Relaxed structures: amorphous SiO2/HfO2 with an oxide layer of 50% Eu and 50% Ho

Each slab has the added oxide between SiO2 below and HfO2 above. Learned potentials melted, quenched and relaxed it. DFT then relaxed only its middle, for up to 12 steps.

A slab (Eu4Hf24Ho4O108Si24), relaxed in r2SCAN:
164
Lattice="10.5 0 0 0 10.5 0 0 0 30" pbc="T T F"
O 0.076 7.246 5.461
O 2.615 6.814 5.637
O 3.907 4.44 6.041
O 7.717 6.801 5.99
O 5.443 2.107 6.127
O 1.752 9.341 6.103
O 6.523 4.466 6.178
Si 1.427 7.761 6.212
O 3.986 0.092 6.287
O 5.176 6.732 6.279
Si 9.23 7.217 6.39
Si 3.738 6.014 6.469
O 6.92 10.473 6.473
Si 5.208 3.607 6.604
O 9.103 8.836 6.576
Si 6.545 5.991 6.746
Si 5.449 0.635 6.807
Si 2.524 10.424 7.034
Si 8.323 10.082 7.244
O 1.488 1.186 7.26
O 9.348 0.839 7.445
O 9.539 5.99 7.434
O 10.342 3.313 7.474
O 1.266 7.563 7.829
Si 0.108 1.765 7.955
O 3.376 6.123 8.054
O 5.057 3.62 8.221
Si 10.142 4.735 8.255
O 5.37 0.556 8.426
O 6.45 5.825 8.397
O 2.964 9.984 8.553
O 7.96 9.428 8.67
Si 2.001 6.512 8.825
O 1.083 5.178 8.865
Si 5.653 4.68 9.284
Si 4.172 0.146 9.432
O 0.224 1.29 9.57
O 9.348 4.656 9.67
O 9.67 7.994 9.801
O 3.501 1.545 9.996
Si 8.357 8.906 10.122
O 6.685 3.788 10.182
O 1.928 7.303 10.224
O 4.79 5.529 10.372
O 4.696 9.818 10.695
Si 10.375 0.313 10.848
Si 0.472 7.818 10.775
O 8.83 10.293 10.861
Si 9.801 5.003 11.219
O 7.333 8.189 11.162
O 0.73 9.424 11.177
Si 3.451 2.178 11.484
O 0.36 3.841 11.649
O 3.519 3.767 11.575
O 10.461 6.475 11.6
Si 7.197 3.756 11.746
Si 4.574 4.939 11.881
O 8.407 4.839 12.01
O 10.241 1.242 12.202
O 2.067 1.854 12.226
O 7.609 2.32 12.248
O 4.665 1.476 12.287
Si 4.786 10.35 12.257
Si 0.676 2.578 12.607
O 5.925 4.371 12.559
O 6.326 10.063 12.745
Si 7.067 8.555 12.768
O 4.013 5.954 12.974
O 3.697 9.674 13.173
Ho 8.323 0.729 13.375
O 5.995 7.575 13.502
O 8.397 8.967 13.533
O 0.454 2.877 14.131
Si 4.743 6.732 14.206
O 3.439 7.465 14.874
O 8.475 1.638 15.337
Eu 3.652 9.663 15.333
O 5.322 6.053 15.559
O 4.915 0.88 15.858
Ho 10.027 3.143 16.02
O 9.202 5.062 16.434
Eu 6.762 1.708 16.698
O 5.14 8.522 16.734
Eu 3.489 2.358 16.753
O 1.546 3.326 16.812
Eu 0 6.864 16.792
Ho 6.895 7.047 16.848
O 2.078 8.779 16.779
O 8.726 8.256 16.92
O 5.329 3.451 16.958
Hf 3.522 7.093 16.957
O 1.997 5.894 17.402
O 4.477 6.01 18.4
O 7.158 0.305 18.484
O 3.363 0.609 18.484
O 10.191 2.966 18.462
O 10.484 0.15 18.624
O 7.196 2.966 18.611
O 7.131 5.557 18.605
O 0.15 8.163 18.641
Hf 1.485 4.176 18.674
O 3.437 8.238 18.737
O 6.982 8.192 18.726
O 3.44 3.425 18.793
Hf 5.405 4.196 18.839
O 10.349 5.535 18.785
Hf 8.806 9.253 18.782
Hf 1.746 9.428 18.91
Ho 5.248 9.461 18.889
Hf 8.727 4.226 19.117
Hf 10.426 1.508 20.142
Hf 7.051 1.516 20.214
Hf 3.439 1.724 20.211
O 1.584 2.699 20.195
O 5.307 2.679 20.232
Hf 3.628 6.818 20.23
Hf 0.147 6.881 20.284
Hf 6.987 6.852 20.268
O 8.831 7.918 20.331
O 8.77 2.706 20.531
O 1.875 5.448 20.476
O 5.267 7.94 20.548
O 1.808 8.023 20.485
O 8.733 0.134 20.597
O 1.809 0.208 20.601
O 5.285 0.266 20.646
O 5.317 5.377 20.671
O 8.697 5.419 20.724
O 0.036 1.319 22.316
O 3.527 1.319 22.315
O 7.033 1.314 22.313
O 0.039 6.566 22.297
O 3.522 6.567 22.298
O 7.032 6.561 22.294
O 0.034 4.037 22.508
O 3.534 4.038 22.509
O 7.034 4.032 22.499
O 0.037 9.291 22.498
O 3.532 9.291 22.498
O 7.034 9.287 22.492
Hf 5.285 5.148 22.782
Hf 8.784 5.148 22.782
Hf 1.784 5.154 22.787
Hf 1.784 10.41 22.796
Hf 5.285 10.404 22.791
Hf 8.786 10.404 22.791
Hf 0.034 2.567 23.903
Hf 3.534 2.568 23.902
Hf 7.034 2.565 23.899
Hf 0.036 7.814 23.883
Hf 3.532 7.816 23.884
Hf 7.035 7.813 23.878
O 5.282 6.52 24.249
O 1.783 1.272 24.278
O 5.284 1.269 24.268
O 8.784 1.267 24.271
O 1.784 3.716 24.321
O 5.287 3.714 24.321
O 8.781 3.712 24.32
O 1.783 6.521 24.262
O 8.785 6.517 24.25
O 1.784 8.964 24.315
O 5.286 8.96 24.31
O 8.783 8.957 24.308

A slab (Eu4Hf24Ho4O108Si24), relaxed in r2SCAN:
164
Lattice="10.5 0 0 0 10.5 0 0 0 29" pbc="T T F"
O 3.287 2.171 5.122
O 3.533 9.895 5.067
O 1.272 0.677 5.155
O 3.229 7.18 5.416
O 9.991 2.781 5.509
O 2.45 4.68 5.633
Si 2.821 0.724 5.67
O 5.011 3.895 5.81
O 9.232 0.253 5.859
Si 0.002 1.269 5.916
O 7.404 2.807 5.966
Si 3.462 3.5 6.029
Si 3.416 8.642 6.097
Si 2.376 6.126 6.327
Si 8.826 3.444 6.437
O 8.62 5.064 6.536
O 0.836 6.633 6.489
Si 6.089 3.212 6.814
O 1.993 8.897 6.893
O 4.726 8.61 7.03
O 7.237 9.408 6.984
O 6.768 6.92 7.23
Si 8.752 9.887 7.158
O 3.221 0.674 7.276
O 9.786 8.64 7.33
Si 0.744 7.982 7.42
O 0.48 1.343 7.476
O 5.498 1.942 7.636
O 3.233 3.182 7.628
Si 6.188 8.374 7.648
Si 7.53 5.58 7.652
O 3.021 6.167 7.842
O 6.457 4.384 7.865
O 9.069 2.975 7.979
Si 3.953 1.817 8.178
O 8.807 0.345 8.477
Si 9.789 1.639 8.536
O 1.146 7.603 8.96
O 8.133 5.824 9.162
O 6.153 8.402 9.25
Si 2.526 6.785 9.275
O 3.825 1.367 9.687
O 3.644 7.784 9.919
O 10.309 1.952 10.004
O 2.206 5.631 10.32
Si 5.074 8.339 10.443
Si 8.145 5.215 10.67
O 4.108 3.915 10.826
O 9.53 4.413 10.843
O 6.852 4.221 10.907
O 4.984 9.849 10.974
Si 4.536 0.888 11.059
Si 10.358 3.047 11.233
O 5.849 1.891 11.267
O 1.447 3.392 11.385
Si 2.646 4.486 11.384
Si 5.513 3.529 11.515
O 5.592 7.425 11.668
O 7.974 6.364 11.832
O 3.587 0.994 12.312
O 9.616 2.371 12.472
Si 6.846 7.159 12.695
O 2.884 5.045 12.841
O 5.522 3.586 13.12
O 7.393 8.651 13.182
Eu 7.623 2.258 13.286
O 10.077 8.852 13.378
Eu 1.743 9.287 13.581
O 6.221 6.487 14.039
Si 8.671 9.33 13.979
O 1.548 0.932 14.074
O 8.581 0.433 14.226
Ho 3.546 1.483 14.346
O 7.877 4.206 14.37
O 1.414 7.143 14.513
O 0.221 4.158 14.556
Ho 2.146 5.051 14.774
O 5.858 1.832 15.02
O 3.686 9.629 14.97
Si 9.271 4.363 15.208
Eu 5.611 4.485 15.234
Ho 0.034 1.231 15.463
Eu 5.293 8.009 15.508
O 8.7 8.716 15.511
O 3.408 3.268 15.566
O 0.816 9.564 15.738
O 3.98 6.127 15.805
Hf 0.043 7.696 15.772
O 9.282 5.879 15.944
O 9.139 2.924 16.075
O 6.458 9.885 16.061
Si 5.925 0.879 16.293
Ho 2.651 9.674 17.044
O 1.721 1.271 17.127
O 4.518 0.966 17.188
O 1.55 7.534 17.249
O 6.991 1.316 17.43
O 7.113 4.454 17.408
O 1.906 4.571 17.401
O 6.931 7.66 17.375
Hf 8.155 9.542 17.425
O 9.501 0.71 17.524
O 4.244 8.058 17.595
Hf 3.036 2.831 17.652
O 4.456 4.425 17.679
O 9.517 7.959 17.699
Hf 3.202 6.206 17.814
Hf 8.418 2.751 18.006
Hf 8.365 6.14 17.977
O 9.561 4.447 18.082
O 1.629 9.688 18.965
O 6.917 9.707 18.98
Hf 0.45 0.86 19.06
Hf 5.833 4.453 19.125
Hf 5.684 8.001 19.079
Hf 5.659 0.943 19.181
O 1.649 2.722 19.189
Hf 0.69 4.528 19.175
Hf 0.509 7.978 19.159
O 4.313 2.532 19.425
O 6.897 2.732 19.421
O 1.758 6.247 19.379
O 6.932 6.166 19.396
O 4.423 6.243 19.498
O 9.627 2.448 19.586
O 9.683 6.314 19.604
O 9.704 9.681 19.617
O 4.512 9.764 19.599
O 0.323 0.926 21.221
O 5.572 0.936 21.207
O 0.325 4.428 21.224
O 5.573 4.433 21.208
O 0.325 7.93 21.225
O 5.574 7.935 21.204
O 3.045 0.93 21.403
O 8.297 0.939 21.414
O 3.047 4.433 21.406
O 8.299 4.436 21.413
O 3.045 7.933 21.401
O 8.301 7.938 21.413
Hf 4.164 2.682 21.689
Hf 9.415 2.686 21.708
Hf 4.163 6.185 21.688
Hf 9.416 6.186 21.709
Hf 4.163 9.683 21.686
Hf 9.415 9.688 21.707
Hf 1.583 0.928 22.801
Hf 6.824 0.938 22.796
Hf 1.585 4.429 22.803
Hf 6.825 4.437 22.796
Hf 1.583 7.931 22.803
Hf 6.825 7.938 22.793
O 0.293 2.68 23.177
O 2.735 2.679 23.22
O 5.534 2.689 23.164
O 7.976 2.689 23.231
O 0.288 6.178 23.181
O 2.731 6.184 23.221
O 5.532 6.19 23.162
O 7.973 6.188 23.225
O 0.288 9.686 23.18
O 2.732 9.678 23.221
O 5.533 9.687 23.16
O 7.973 9.689 23.226

A slab (Eu4Hf24Ho4O108Si24), relaxed in r2SCAN:
164
Lattice="10.5 0 0 0 10.5 0 0 0 29" pbc="T T F"
O 6.418 1.572 5.211
O 6.151 4.342 5.237
O 4.098 6.416 5.212
O 1.29 6.825 5.256
O 8.534 3.008 5.384
O 9.166 7.465 5.356
O 7.341 9.453 5.518
O 0.769 2.7 5.783
Si 6.956 3.012 5.78
O 10.021 4.987 5.846
Si 5.498 5.743 5.844
O 6.619 6.899 5.788
O 4.811 10.078 5.776
Si 6.309 0.128 5.97
Si 10.364 6.546 5.986
Si 2.75 7.057 5.951
Si 7.791 7.989 6.071
O 2.642 0.963 6.241
Si 9.867 3.431 6.191
O 2.774 8.665 6.182
Si 3.431 10.082 6.605
Si 2.055 2.389 6.739
O 3.116 3.634 6.759
O 2.64 6.227 7.345
O 6.863 2.955 7.413
O 5.06 5.32 7.351
O 6.517 0.387 7.555
O 10.346 6.828 7.597
Si 3.524 4.917 7.704
O 8.091 8.083 7.678
O 9.66 3.035 7.766
O 3.594 10.123 8.211
O 1.585 2.335 8.297
Si 6.589 1.735 8.441
Si 9.029 7.041 8.518
O 4.98 2.239 8.705
O 8.13 5.674 8.691
Si 0.177 2.676 9.014
O 3.552 4.426 9.302
O 10.314 1.297 9.817
Si 4.841 3.433 9.781
O 6.177 4.304 9.776
Si 3.544 9.837 9.815
O 9.4 7.726 9.884
O 7.038 1.484 9.977
Si 7.084 5.609 9.959
O 0.347 3.884 10.089
O 6.083 6.861 10.127
O 3.789 8.254 10.145
O 2.134 10.412 10.37
O 4.776 0.123 10.529
Si 0.699 0.448 10.968
Ho 2.111 5.473 11.008
Si 5.789 1.233 11.078
Si 4.864 7.419 11.116
O 4.886 2.643 11.217
O 8.028 5.388 11.261
Si 10.137 8.039 11.297
O 0.954 7.144 11.394
O 10.35 9.63 11.371
O 4.088 6.119 11.772
Ho 10.217 3.296 12.14
O 0.796 1.459 12.199
O 5.472 8.415 12.19
O 9.018 7.612 12.418
O 6.547 0.872 12.464
O 1.526 4.366 12.619
Si 8.432 6.121 12.684
O 9.579 5.114 13.278
O 8.154 2.906 13.412
O 7.114 6.218 13.613
Si 6.961 1.855 13.738
O 5.566 2.491 14.21
Eu 5.119 5.14 14.231
Eu 6.293 8.623 14.157
Eu 1.501 5.239 14.695
O 7.618 0.88 14.888
O 3.345 4.059 14.941
O 4.535 7.342 14.856
O 8.618 9.042 14.945
Ho 8.658 4.42 15.177
Ho 3.729 1.925 15.314
O 9.29 6.468 15.437
O 5.045 10.042 15.402
O 10.356 0.428 15.538
Si 8.831 0.046 15.617
O 2.522 0.067 15.599
O 1.834 7.286 15.726
O 0.18 3.809 15.763
O 6.56 4.376 15.827
Hf 3.423 8.737 15.857
Si 8.696 7.799 16.041
O 7.099 7.778 16.481
Hf 1.194 0.455 17.081
O 2.227 2.211 17.162
O 8.361 10.422 17.183
O 4.746 2.031 17.301
O 9.696 8.246 17.273
O 2.025 5.283 17.449
O 1.912 8.995 17.533
Eu 6.097 0.19 17.58
Hf 5.95 3.727 17.616
O 4.684 5.455 17.553
Hf 0.993 7.073 17.611
O 4.567 8.632 17.596
O 10.079 5.465 17.703
O 10.297 1.855 17.782
Hf 0.695 3.679 17.787
O 7.313 2.36 18.035
Hf 5.992 6.944 18.02
O 7.138 5.181 18.33
O 2.252 0.358 19.014
Hf 3.417 1.989 19.025
Hf 8.82 1.638 19.098
Hf 3.343 5.357 19.078
Hf 8.823 9.035 19.094
Hf 8.841 5.668 19.2
O 2.326 7.151 19.165
O 7.57 7.437 19.169
Hf 3.282 9.053 19.155
O 2.188 3.613 19.334
O 7.499 0.015 19.412
O 4.706 0.172 19.469
O 4.804 3.649 19.476
O 9.743 3.682 19.497
O 10.104 0.027 19.576
O 4.814 7.094 19.624
O 10.128 7.26 19.584
O 3.647 1.905 21.202
O 8.897 1.904 21.205
O 3.647 5.407 21.202
O 8.897 5.405 21.204
O 3.648 8.905 21.202
O 8.897 8.903 21.204
O 0.924 1.902 21.404
O 6.176 1.904 21.4
O 0.925 5.401 21.403
O 6.176 5.403 21.399
O 0.926 8.902 21.401
O 6.175 8.904 21.399
Hf 10.314 0.15 21.689
Hf 5.064 0.155 21.686
Hf 5.064 3.654 21.685
Hf 10.313 3.651 21.69
Hf 5.063 7.154 21.684
Hf 10.313 7.151 21.69
Hf 2.4 1.901 22.789
Hf 7.65 1.902 22.79
Hf 2.401 5.401 22.789
Hf 7.65 5.403 22.79
Hf 2.402 8.9 22.788
Hf 7.649 8.903 22.789
O 1.255 0.15 23.215
O 3.697 0.153 23.159
O 6.504 0.154 23.211
O 8.946 0.152 23.162
O 1.255 3.651 23.217
O 3.696 3.653 23.157
O 6.505 3.655 23.213
O 8.945 3.654 23.163
O 1.257 7.151 23.214
O 3.697 7.154 23.16
O 6.505 7.154 23.211
O 8.946 7.154 23.164

A slab (Eu4Hf24Ho4O108Si24), relaxed in r2SCAN:
164
Lattice="10.5 0 0 0 10.5 0 0 0 29" pbc="T T F"
O 2.559 4.74 5.097
O 4.433 6.752 5.111
O 5.259 4.156 5.167
O 10.474 4.151 5.434
Si 4.066 5.213 5.545
O 2.59 8.597 5.544
O 5.133 9.379 5.607
O 5.955 1.586 5.652
O 7.864 3.404 5.845
O 10.284 9.016 5.822
Si 6.244 3.152 6.031
Si 1.242 4.993 6.049
Si 4.122 8.143 5.95
O 0.971 6.608 6.08
O 7.634 10.082 6.108
Si 6.064 0.06 6.265
Si 1.165 8.214 6.251
Si 9.262 3.897 6.509
Si 8.955 9.348 6.747
O 3.843 5.244 7.144
O 9.126 5.378 7.151
O 8.441 7.936 7.321
O 4.256 7.725 7.548
O 5.896 3.523 7.577
O 1.379 4.453 7.6
O 9.848 2.943 7.724
O 5.434 0.229 7.765
O 1.408 8.662 7.785
O 6.817 6.023 7.925
Si 8.358 6.497 8.001
O 9.446 10.3 7.962
Si 3.867 6.323 8.338
Si 6.134 4.733 8.638
Si 0.545 3.571 8.698
O 2.488 6.597 9.09
Si 1.67 8.008 9.216
Si 5.743 10.388 9.339
O 4.789 5.439 9.363
O 7.344 9.883 9.423
Si 8.85 10.212 9.42
O 8.616 6.521 9.579
O 1.225 2.496 9.68
O 0.022 4.784 9.682
O 0.243 7.59 9.744
O 6.987 4.309 9.943
O 5.005 9.054 9.868
O 2.433 9.058 10.136
O 5.612 1.155 10.241
Si 10.043 6.222 10.305
O 9.701 0 10.661
Si 3.823 8.704 10.933
Si 1.721 2.505 11.282
O 3.311 2.513 11.356
O 3.825 7.202 11.441
Si 7.109 4.43 11.611
Eu 3.686 5.03 11.864
O 10.142 6.319 11.868
O 0.973 1.234 12.032
O 1.416 3.904 12.039
O 8.436 3.706 12.089
O 5.66 3.83 12.11
O 3.886 9.848 12.093
Si 10.422 0.008 12.172
Ho 5.077 1.609 12.216
O 7.194 6.006 12.22
O 0.342 9.039 12.548
O 6.646 0.455 13.089
Ho 10.139 4.577 13.15
O 7.811 8.508 13.06
O 9.244 0.397 13.259
Si 7.693 6.928 13.479
Si 7.809 10.038 13.634
Si 3.77 9.592 13.725
O 4.193 5.69 13.9
O 4.903 8.434 14.002
Hf 0.525 7.696 14.104
O 4.149 0.593 14.218
O 1.307 5.919 14.222
O 9.094 6.536 14.227
O 2.33 9.029 14.203
Si 4.941 6.932 14.633
O 6.578 6.647 14.698
O 9.481 3.718 14.975
O 7.824 10.154 15.241
Ho 9.129 1.639 15.402
Eu 2.736 5.163 15.832
Eu 5.788 0.473 15.937
O 0.456 8.34 15.923
O 4.153 6.938 16.051
O 0.593 1.425 16.176
O 7.255 2.34 16.201
Ho 1.891 10.093 16.187
Eu 8.301 5.01 16.388
O 3.998 9.695 16.417
O 3.665 3.259 16.451
O 1.881 6.16 17.629
O 9.054 6.634 17.586
O 9.362 3.533 17.747
Hf 4.276 8.257 17.753
O 6.115 9.377 17.753
O 9.083 1.081 17.928
O 5.844 6.864 17.933
O 2.277 1.012 18.017
O 5.561 1.537 18.025
O 2.184 8.784 17.975
Hf 0.396 2.24 18.054
O 9.258 8.989 18.092
Hf 7.547 2.514 18.183
Hf 0.36 7.684 18.182
Hf 3.686 2.584 18.284
O 6.834 4.347 18.299
Hf 7.567 7.93 18.441
O 1.776 3.583 18.641
O 4.148 4.22 19.301
Hf 5.767 0.092 19.536
Hf 2.288 5.409 19.468
Hf 5.711 5.557 19.469
O 4.144 9.356 19.499
Hf 2.292 10.246 19.596
Hf 9.282 10.371 19.567
O 0.514 9.276 19.725
O 3.907 6.673 19.807
O 0.393 1.347 19.886
O 7.407 1.493 19.946
O 0.681 6.608 19.867
O 7.466 9.416 19.864
O 3.934 1.332 20.01
O 7.332 6.711 19.994
O 2.214 0.219 21.608
O 5.712 0.22 21.608
O 9.216 0.219 21.608
O 2.212 5.47 21.606
O 5.714 5.47 21.607
O 9.215 5.47 21.605
O 2.214 2.745 21.8
O 5.714 2.745 21.802
O 9.211 2.745 21.8
O 2.213 7.997 21.798
O 5.713 7.996 21.801
O 9.213 7.996 21.8
Hf 0.462 1.63 22.09
Hf 3.963 1.63 22.091
Hf 7.462 1.631 22.091
Hf 0.462 6.88 22.088
Hf 3.963 6.881 22.089
Hf 7.463 6.881 22.089
Hf 2.214 4.216 23.189
Hf 5.714 4.217 23.19
Hf 9.213 4.217 23.189
Hf 2.213 9.466 23.19
Hf 5.714 9.467 23.191
Hf 9.214 9.466 23.191
O 0.464 0.261 23.565
O 3.963 0.26 23.566
O 7.463 0.259 23.565
O 0.462 3.069 23.613
O 3.963 3.069 23.616
O 7.463 3.068 23.618
O 0.462 5.511 23.563
O 3.962 5.511 23.563
O 7.465 5.51 23.563
O 0.464 8.318 23.614
O 3.962 8.319 23.615
O 7.464 8.318 23.617

A slab (Eu4Hf24Ho4O108Si24), relaxed in r2SCAN:
164
Lattice="10.5 0 0 0 10.5 0 0 0 29" pbc="T T F"
O 8.712 0.802 5.173
O 3.571 0.845 5.34
O 0.924 1.578 5.287
O 3.072 6.178 5.328
O 9.361 3.34 5.415
O 2.744 3.464 5.428
O 8.337 8.736 5.614
O 6.132 10.405 5.571
O 0.664 5.128 5.736
Si 9.87 1.815 5.752
O 8.807 6.131 5.824
O 4.128 8.732 5.798
Si 2.43 1.911 5.857
Si 7.721 10.218 5.916
Si 2.249 4.91 5.977
Si 4.583 10.281 6.098
Si 9.651 4.77 6.158
Si 3.612 7.319 6.385
Si 8.448 7.494 6.654
O 4.711 6.505 7.263
O 7.008 7.413 7.348
O 9.931 1.533 7.356
O 2.352 7.602 7.394
O 2.51 1.845 7.484
O 7.852 10.403 7.529
O 2.392 4.998 7.602
O 4.439 0.126 7.7
O 9.295 4.494 7.731
O 9.434 7.773 7.932
O 7.606 2.42 8.025
O 6.715 4.896 8.113
Si 6.062 6.389 8.123
Si 8.604 1.15 8.21
Si 2.115 6.365 8.433
Si 3.667 1.329 8.502
Si 7.96 3.932 8.483
O 4.771 2.489 8.878
O 0.672 6.378 9.123
Si 9.943 7.367 9.425
O 3.109 6.589 9.666
O 5.784 6.751 9.669
O 8.852 0.977 9.766
O 3.161 0.629 9.858
O 8.437 3.847 9.991
O 8.847 6.538 10.299
O 4.566 4.599 10.386
Si 4.451 6.192 10.41
O 10.373 8.637 10.361
Si 4.776 3.029 10.495
O 4.938 9.147 10.575
Si 3.651 9.994 10.937
O 6.275 2.724 11.102
Si 7.68 3.468 11.338
O 2.232 9.288 11.276
Si 9.018 0.92 11.365
Si 0.652 9.468 11.54
O 0.082 0.521 11.556
O 3.711 2.521 11.638
Si 8.562 6.202 11.874
O 4.373 6.754 11.9
O 7.938 10.466 12.011
O 8.755 2.449 12.086
O 7.562 4.898 12.069
Ho 6.368 9.107 12.221
O 4.227 0.143 12.381
O 7.958 7.527 12.575
O 9.837 5.74 12.789
Si 3.634 1.558 13.005
O 0.361 9.068 13.079
Si 4.499 6.242 13.421
O 5.267 4.857 13.508
O 2.185 1.173 13.662
O 5.372 7.571 13.961
O 4.638 2.166 14.106
Ho 9.69 3.885 14.149
O 3.135 6.218 14.257
Eu 9.718 7.555 14.332
O 6.759 9.661 14.491
Hf 0.79 0.089 14.756
Hf 5.744 3.599 14.949
O 7.717 3.846 14.879
Si 6.323 8.24 15.127
O 10.042 1.811 15.155
O 1.326 8.608 15.447
O 9.53 9.602 15.42
O 7.605 7.316 15.471
O 9.933 5.455 15.597
Eu 7.963 0.617 15.812
Eu 3.094 7.516 15.94
O 5.583 5.142 16.248
O 5.265 8.488 16.329
O 6.213 2.202 16.431
Ho 7.934 5.46 16.576
O 1.352 0.361 16.652
Eu 0.188 8.955 17.478
Ho 0.312 2.006 17.558
O 1.526 6.917 17.656
O 9.285 0.362 17.788
O 9.367 3.817 17.804
O 1.544 3.861 17.761
O 9.32 6.947 17.842
O 6.729 10.44 17.799
O 4.198 0.06 18.038
O 4.051 7.119 18.044
O 4.277 3.501 18.057
Hf 5.425 1.702 18.16
Hf 0.293 5.39 18.173
Hf 5.21 5.369 18.201
O 6.606 6.981 18.307
Hf 5.503 8.82 18.363
O 6.927 4.524 18.61
O 1.732 9.006 19.236
O 1.731 1.756 19.271
Hf 8.146 0.156 19.421
O 6.981 1.911 19.418
Hf 2.766 3.563 19.415
Hf 2.865 0.14 19.528
Hf 8.329 3.499 19.519
Hf 2.658 7.171 19.486
Hf 8.233 7.312 19.509
O 1.575 5.41 19.755
O 9.457 8.905 19.841
O 6.964 8.955 19.772
O 4.126 5.345 19.945
O 9.332 5.401 19.927
O 4.187 1.843 19.978
O 9.474 1.853 19.956
O 4.181 8.823 19.981
O 3.012 0.128 21.591
O 8.265 0.122 21.589
O 3.013 3.615 21.582
O 8.267 3.633 21.581
O 3.018 7.104 21.588
O 8.27 7.133 21.58
O 0.291 0.124 21.796
O 5.537 0.125 21.785
O 0.29 3.626 21.783
O 5.542 3.624 21.769
O 0.297 7.127 21.78
O 5.543 7.121 21.771
Hf 4.421 1.876 22.072
Hf 9.678 1.876 22.074
Hf 4.422 5.371 22.066
Hf 9.678 5.379 22.067
Hf 4.429 8.87 22.069
Hf 9.678 8.874 22.079
Hf 1.762 0.122 23.179
Hf 7.009 0.126 23.17
Hf 1.762 3.622 23.17
Hf 7.006 3.628 23.162
Hf 1.761 7.118 23.172
Hf 7.011 7.124 23.162
O 3.052 1.875 23.548
O 8.298 1.882 23.536
O 3.051 5.362 23.542
O 8.298 5.383 23.532
O 3.053 8.866 23.536
O 8.301 8.875 23.545
O 0.611 1.877 23.604
O 5.859 1.881 23.595
O 0.608 5.377 23.6
O 5.857 5.375 23.591
O 0.613 8.868 23.609
O 5.862 8.872 23.593

A slab (Eu4Hf24Ho4O108Si24), relaxed in r2SCAN:
164
Lattice="10.5 0 0 0 10.5 0 0 0 29" pbc="T T F"
O 4.519 5.859 5.049
O 6.736 7.377 5.188
O 4.384 8.617 5.151
O 4.951 3.143 5.384
O 8.844 5.83 5.527
O 5.227 0.574 5.586
Si 5.155 7.275 5.572
O 8.979 3.137 5.726
O 2.621 10.382 5.838
O 0.638 4.596 5.983
Si 4.517 4.554 6.04
Si 8.043 7.101 6.123
Si 4.161 9.939 6.058
O 8.569 0.456 6.232
Si 9.541 4.578 6.242
O 9.036 8.365 6.185
O 1.422 2.11 6.293
Si 5.426 1.963 6.401
Si 8.461 1.982 6.747
O 3.075 4.313 6.734
Si 1.624 3.633 6.848
Si 1.598 0.597 6.874
O 6.899 2.22 6.966
Si 9.264 9.726 7.022
O 5.689 4.797 7.147
O 0.322 10.137 7.066
O 5.017 7.252 7.199
O 7.51 6.721 7.621
O 4.37 9.854 7.697
O 4.508 1.939 7.755
O 9.303 4.631 7.876
Si 6.006 6.187 7.92
O 9.339 2.092 8.129
O 2.257 0.732 8.352
O 1.1 3.578 8.4
Si 3.866 0.668 8.538
O 8.564 9.489 8.489
Si 10.008 3.449 8.761
O 5.732 5.938 9.508
O 4.436 0.704 10.013
Si 8.626 9.257 10.079
O 9.706 3.733 10.278
O 3.254 5.775 10.351
O 8.62 7.625 10.479
Eu 6.205 1.906 10.578
Si 4.798 5.342 10.727
O 10.188 9.364 10.676
O 0.794 6.757 10.787
O 7.464 10.156 10.763
O 4.923 3.748 10.97
Si 10.11 7.792 11.21
Si 2.076 5.997 11.436
Si 9.235 3.179 11.707
O 10.025 1.753 11.848
O 7.665 3.223 11.885
O 1.733 4.493 12.04
O 5.12 6.085 12.178
O 5.558 1.186 12.498
Ho 6.215 9.615 12.567
O 2.647 6.8 12.712
O 9.984 7.679 12.803
O 9.794 4.194 12.902
O 4.499 8.575 13.007
Ho 4.109 2.596 13.123
Si 4.189 7.038 13.198
O 7.34 7.977 13.337
Si 0.009 1.401 13.36
Si 0.875 4.152 13.393
O 0.667 10.436 13.579
O 1.225 2.54 13.697
Si 8.795 7.798 13.941
Eu 7.474 4.609 14.045
O 5.591 3.574 14.121
O 9.255 1.73 14.301
O 1.228 5.054 14.619
O 4.381 6.544 14.744
O 8.992 6.436 14.792
O 9.161 9.172 14.77
O 3.696 1.739 15.038
Si 0.198 9.683 14.977
O 0.974 8.449 15.627
O 7.731 3.41 15.93
O 0.262 0.445 16.043
O 6.48 5.553 15.999
Ho 0.384 6.411 15.987
Eu 5.581 2.309 16.111
Si 4.858 5.752 16.081
Ho 1.952 2.048 16.249
O 7.254 0.695 16.298
Hf 9.042 1.907 16.32
O 3.974 4.378 16.314
O 0.122 3.198 16.544
O 9.342 5.684 17.496
O 4.702 6.355 17.608
Hf 7.495 4.738 17.659
O 2.283 0.643 17.931
O 1.78 5.715 17.899
O 9.065 0.748 18.016
O 5.193 0.891 17.97
Hf 7.237 10.073 17.994
O 5.689 3.594 18.148
O 8.758 8.603 18.069
O 2.101 3.221 18.197
O 5.573 8.826 18.168
Eu 0.329 9.773 18.209
O 8.816 3.28 18.282
O 2.229 8.496 18.292
Hf 0.224 4.339 18.413
Hf 3.66 4.619 18.401
Hf 3.811 9.876 18.606
O 7.172 6.06 19.13
Hf 1.876 7.067 19.637
Hf 5.484 7.296 19.556
Hf 8.906 7.262 19.593
O 7.182 0.688 19.657
Hf 2.048 1.813 19.734
Hf 5.551 2.067 19.686
O 0.081 5.944 19.742
O 0.33 0.785 19.846
Hf 8.93 1.866 19.756
O 3.681 6.014 19.83
O 3.752 0.718 20.073
O 0.25 3.243 20.11
O 3.817 3.282 20.062
O 0.186 8.409 20.073
O 7.243 3.123 20.247
O 7.213 8.357 20.179
O 3.896 8.536 20.151
O 5.495 2.049 21.792
O 8.989 2.048 21.793
O 2.002 2.051 21.791
O 1.999 7.307 21.766
O 5.492 7.302 21.77
O 8.991 7.303 21.767
O 1.999 4.577 21.976
O 5.494 4.575 21.986
O 8.995 4.574 21.982
O 2.001 9.834 21.964
O 5.504 9.832 21.967
O 8.999 9.832 21.965
Hf 0.25 8.717 22.244
Hf 3.751 8.714 22.246
Hf 7.249 8.714 22.249
Hf 0.247 3.462 22.274
Hf 3.746 3.459 22.278
Hf 7.244 3.461 22.279
Hf 2.002 0.793 23.368
Hf 5.502 0.793 23.371
Hf 8.999 0.792 23.37
Hf 1.998 6.055 23.355
Hf 5.495 6.055 23.362
Hf 8.996 6.055 23.357
O 0.248 2.088 23.744
O 0.246 7.347 23.716
O 3.744 7.347 23.724
O 7.244 7.347 23.725
O 3.748 2.087 23.753
O 7.244 2.089 23.754
O 0.249 4.907 23.791
O 3.743 4.905 23.799
O 7.247 4.907 23.797
O 0.251 10.145 23.782
O 3.752 10.143 23.782
O 7.253 10.144 23.788
